Relaxed point defects in TiGeNi (F-43m)

Each is one defect in a periodic cell, named by the atoms that it adds and removes. Nearby atoms may have rearranged, and its site needn't be the most stable one. Unless it was free, the lattice is the bulk crystal's, which may come from another functional.

One interstitial O atom (Ge4Ni4OTi4), relaxed in r2SCAN with the lattice free:
13
Lattice="0.1595 0.1603 -5.7217 5.8816 0.3212 -5.8825 0.0001 -5.5614 -5.5616" pbc="T T T"
Ti 3.116 -5.17 -14.055
Ni 4.8 -3.486 -13.236
O 3.7 -4.587 -12.135
Ti 5.62 -5.17 -11.553
Ti 3.116 -2.668 -11.552
Ni 4.451 -1.053 -10.108
Ni 1.512 -3.995 -9.948
Ge 2.991 -2.454 -8.707
Ge 0.112 -5.456 -8.547
Ni 1.512 -1.214 -7.166
Ge 0.112 -2.614 -5.705
Ge 2.585 -0.141 -5.459
Ti 0.022 -2.704 -2.896
